Relaxed structures from a DFT study of the etch step HBr(g) → Br (on 2 Cu) + H (on 3 Cu) (HBr breaking its H-Br bond) on bare Cu(110)

They can include metastable forms and reference structures, such as a clean host or a free molecule. Learned potentials proposed many of the starting structures, and made any amorphous part.

A slab (BrCu72H), relaxed in r2SCAN+rVV10 with the first 24 atoms held:
74
Lattice="10.07 0 0 0 10.6809 0 0 0 22.5" pbc="T T F"
Cu 1.259 1.78 6
Cu 3.776 1.78 6
Cu 6.294 1.78 6
Cu 8.811 1.78 6
Cu 1.259 5.34 6
Cu 3.776 5.34 6
Cu 6.294 5.34 6
Cu 8.811 5.34 6
Cu 1.259 8.901 6
Cu 3.776 8.901 6
Cu 6.294 8.901 6
Cu 8.811 8.901 6
Cu 0 0 7.259
Cu 2.518 0 7.259
Cu 5.035 0 7.259
Cu 7.552 0 7.259
Cu 0 3.56 7.259
Cu 2.518 3.56 7.259
Cu 5.035 3.56 7.259
Cu 7.552 3.56 7.259
Cu 0 7.121 7.259
Cu 2.518 7.121 7.259
Cu 5.035 7.121 7.259
Cu 7.552 7.121 7.259
Cu 1.259 1.778 8.52
Cu 3.778 1.776 8.514
Cu 8.81 1.776 8.513
Cu 1.259 5.333 8.522
Cu 3.775 5.338 8.514
Cu 6.294 5.338 8.513
Cu 8.813 5.339 8.514
Cu 1.259 8.897 8.517
Cu 3.779 8.911 8.512
Cu 6.294 8.914 8.51
Cu 8.808 8.911 8.512
Cu 6.294 1.777 8.55
Cu 5.037 0.013 9.817
Cu 7.55 0.013 9.817
Cu 2.522 3.553 9.764
Cu 5.031 3.559 9.76
Cu 7.557 3.56 9.76
Cu 10.066 3.553 9.764
Cu 0.001 7.114 9.753
Cu 2.516 7.113 9.753
Cu 5.027 7.124 9.752
Cu 7.56 7.124 9.751
Cu 0.001 10.679 9.762
Cu 2.516 10.678 9.762
Cu 6.294 5.361 11.039
Cu 6.294 8.882 11.026
Cu 1.259 1.781 11.074
Cu 3.775 1.764 11.078
Cu 6.294 1.771 11.148
Cu 8.812 1.765 11.078
Cu 1.259 5.341 11.07
Cu 3.776 5.331 11.073
Cu 8.811 5.331 11.072
Cu 1.259 8.884 11.061
Cu 3.769 8.889 11.054
Cu 8.818 8.889 11.054
Cu 0 3.564 12.205
Cu 2.517 3.564 12.205
Cu 5.027 3.59 12.235
Cu 7.561 3.59 12.235
Cu 0.001 7.112 12.207
Cu 2.517 7.113 12.207
Cu 5.031 7.106 12.2
Cu 7.556 7.106 12.2
Cu 0.014 10.664 12.198
Cu 2.503 10.664 12.198
Cu 4.998 10.618 12.312
Cu 7.589 10.619 12.312
H 6.294 2.644 12.785
Br 6.294 10.294 14.283
